Relaxed structures: I4/mmm In(110) on Pm-3m YbIn(100)

5 cells of In(110) on 4 of YbIn(100), with [1-13] along [010]; the film is strained by +1.2% and +0.2% in the plane and −1.2% along its normal. The learned potential PET-MAD placed the film on the substrate, for up to three pairs of terminations. DFT then relaxed up to 6 Å on each side of the interface, with the rest of the substrate held and the rest of the film rigid, and the same atoms of each slab alone.

The strained slab of I4/mmm In(110) alone (In25), relaxed in r2SCAN+rVV10:
25
Lattice="7.4818 0 0 0 7.4818 0 0 0 22.4" pbc="T T F"
In 2.939 1.471 6.422
In 5.934 2.968 6.411
In 1.442 4.465 6.415
In 4.429 5.96 6.413
In 7.432 7.457 6.412
In 5.184 0.722 8.816
In 0.689 2.219 8.822
In 3.686 3.716 8.82
In 6.674 5.213 8.817
In 2.187 6.706 8.826
In 2.93 1.474 11.209
In 5.923 2.971 11.209
In 1.434 4.467 11.209
In 4.426 5.963 11.209
In 7.419 7.46 11.209
In 5.176 0.721 13.516
In 0.686 2.217 13.516
In 3.679 3.713 13.516
In 6.672 5.21 13.516
In 2.183 6.706 13.516
In 2.931 1.473 15.824
In 5.924 2.969 15.824
In 1.435 4.466 15.824
In 4.428 5.962 15.824
In 7.42 7.458 15.824

The interface (In41Yb16), relaxed in r2SCAN+rVV10:
57
Lattice="7.4818 0 0 0 7.4818 0 0 0 38.4" pbc="T T F"
Yb 0.002 3.739 6.746
Yb 3.743 3.739 6.746
Yb 0.002 7.48 6.746
Yb 3.743 7.48 6.746
In 1.872 1.871 8.61
In 5.613 1.871 8.61
In 1.872 5.612 8.61
In 5.613 5.612 8.61
Yb 0 3.738 10.622
Yb 3.741 3.738 10.622
Yb 0 7.479 10.622
Yb 3.741 7.479 10.622
In 1.87 1.87 12.572
In 5.611 1.87 12.572
In 1.87 5.611 12.572
In 5.611 5.611 12.572
Yb 0 0 14.443
Yb 3.741 0 14.443
Yb 0 3.741 14.443
Yb 3.741 3.741 14.443
In 5.787 2.05 16.468
In 1.693 2.05 16.471
In 1.688 5.439 16.468
In 5.788 5.435 16.465
Yb 3.741 0 17.838
Yb 7.474 0.003 18.347
Yb 3.739 3.752 18.344
Yb 7.474 3.751 19.207
In 2.197 1.536 20.125
In 5.258 1.547 20.135
In 2.207 5.953 20.137
In 5.27 5.965 20.146
In 7.413 1.533 22.283
In 2.227 3.683 22.302
In 5.252 3.821 22.301
In 0.068 5.991 22.312
In 3.724 0.015 22.779
In 7.455 3.759 24.819
In 1.502 0.85 24.915
In 4.536 2.234 24.919
In 2.883 5.297 24.923
In 5.924 6.676 24.924
In 3.714 0.025 27.344
In 6.707 1.521 27.344
In 2.217 3.018 27.344
In 5.21 4.514 27.344
In 0.721 6.01 27.344
In 1.47 0.768 29.651
In 4.463 2.264 29.651
In 7.456 3.76 29.651
In 2.967 5.257 29.651
In 5.96 6.753 29.651
In 3.715 0.024 31.959
In 6.708 1.52 31.959
In 2.219 3.016 31.959
In 5.211 4.513 31.959
In 0.722 6.009 31.959
